Relaxed surfaces of PtGeO4 (Cmmm)

Miller indices refer to the conventional cell with roughly a = 6.3 Å, b = 6.4 Å, c = 3.0 Å. A slab's termination, or an adsorbate's site, needn't be the most stable one. Unless it was free, the lattice is the bulk crystal's, which may come from another functional.

A (010) slab (5 Ge, 20 O and 5 Pt atoms), relaxed in r2SCAN:
30
Lattice="3.029 0 0 0 6.3387 0 0 0 29.44" pbc="T T F"
O 1.514 0 7.063
Pt 0 0 8.312
O 0 2.011 8.264
O 0 4.328 8.264
Ge 1.514 3.169 8.49
O 1.514 0 9.663
O 1.514 3.169 10.293
Ge 1.514 0 11.515
O 0 1.176 11.561
Pt 0 3.169 11.581
O 0 5.163 11.561
O 1.514 3.169 12.846
O 1.514 0 13.425
Pt 0 0 14.72
O 0 2 14.72
Ge 1.514 3.169 14.72
O 0 4.339 14.72
O 1.514 0 16.015
O 1.514 3.169 16.594
Ge 1.514 0 17.925
O 0 1.176 17.879
Pt 0 3.169 17.859
O 0 5.163 17.879
O 1.514 3.169 19.147
O 1.514 0 19.777
Ge 1.514 3.169 20.95
Pt 0 0 21.128
O 0 2.011 21.176
O 0 4.328 21.176
O 1.514 0 22.377

A (130) slab (6 Ge, 24 O and 6 Pt atoms), relaxed in r2SCAN with the first 16 atoms held:
36
Lattice="3.029 0 0 0 10.0203 0 0 0 26.8128" pbc="T T F"
O 0 2.11 11.112
O 1.514 7.606 11.263
Ge 1.514 0.998 11.481
O 1.514 4.411 11.7
O 0 9.907 11.851
Pt 0 8.011 12.482
O 0 6.116 13.112
O 1.514 1.591 13.264
Ge 1.514 5.004 13.482
O 1.514 8.417 13.7
O 0 3.892 13.852
Pt 0 1.997 14.483
O 0 0.101 15.113
O 1.514 5.597 15.265
Ge 1.514 9.01 15.483
O 1.514 2.402 15.701
O 0 3.987 6.907
O 1.514 9.579 7.258
Ge 1.514 3.077 7.502
O 0 1.828 7.762
Pt 0 10.001 8.429
O 0 8.049 9
O 1.514 3.612 9.256
Ge 1.514 7.057 9.558
O 1.514 0.411 9.704
O 0 5.856 9.713
Pt 0 3.997 10.478
O 0 7.896 15.759
Pt 0 6.039 16.494
O 0 4.203 17.214
O 1.514 9.482 17.303
Ge 1.514 2.957 17.452
O 1.514 6.471 17.662
O 0 2.055 18.073
Pt 0 9.298 18.552
O 1.514 9.154 19.715

A (110) slab (6 Ge, 24 O and 6 Pt atoms), relaxed in r2SCAN:
36
Lattice="4.4776 0 0 0 6.0579 0 0 0 27.6527" pbc="T T F"
O 1.267 3.075 7.767
O 1.267 6.012 7.767
Ge 1.911 1.514 8.093
O 3.647 1.514 8.295
O 3.415 4.543 8.586
Pt 4.461 3.08 9.301
Pt 4.461 6.007 9.301
O 1.206 1.514 9.942
O 0.891 4.543 10.239
O 3.131 3.032 10.832
O 3.131 6.054 10.832
Ge 2.268 1.514 11.603
Ge 2.24 4.543 11.56
O 1.32 0.027 12.324
O 1.32 3.002 12.324
O 3.475 1.514 13.022
O 3.454 4.543 13.016
Pt 4.468 0 13.826
Pt 4.468 3.029 13.826
O 1.006 1.514 14.637
O 0.984 4.543 14.631
O 3.14 3.056 15.329
O 3.14 6.031 15.329
Ge 2.191 4.543 16.05
Ge 2.219 1.514 16.092
O 1.328 0.003 16.82
O 1.328 3.026 16.82
O 3.568 1.514 17.413
O 3.253 4.543 17.711
Pt 4.476 0.051 18.352
Pt 4.476 2.978 18.352
O 1.044 1.514 19.066
O 0.812 4.543 19.358
Ge 2.549 4.543 19.56
O 3.193 0.046 19.886
O 3.193 2.983 19.886
